Relaxed point defects in Ta7C8 (Fm-3m)

Each is one defect in a periodic cell, named by the atoms that it adds and removes. Nearby atoms may have rearranged, and its site needn't be the most stable one. Unless it was free, the lattice is the bulk crystal's, which may come from another functional.

One interstitial He atom (C8HeTa7), relaxed in r2SCAN with the lattice free:
16
Lattice="4.4516 -4.4516 0.0002 0.0001 -4.4517 4.4518 -4.4517 0.0001 -4.4518" pbc="T T T"
C 0.004 -4.533 -2.174
C -2.222 -2.307 -2.229
Ta 0.004 -2.307 -2.229
Ta -2.222 -0.081 -2.229
C 0.004 -6.705 -0.003
C -2.168 -4.533 -0.003
Ta 0.004 -4.533 -0.003
C 2.175 -4.533 -0.003
C 0.004 -2.362 -0.003
Ta -2.222 -2.307 -0.003
Ta 2.23 -2.307 -0.003
He 0.005 -0.082 -0.002
C 2.229 -6.759 2.223
C 0.004 -4.533 2.169
Ta 2.23 -4.533 2.223
Ta 0.004 -2.307 2.223
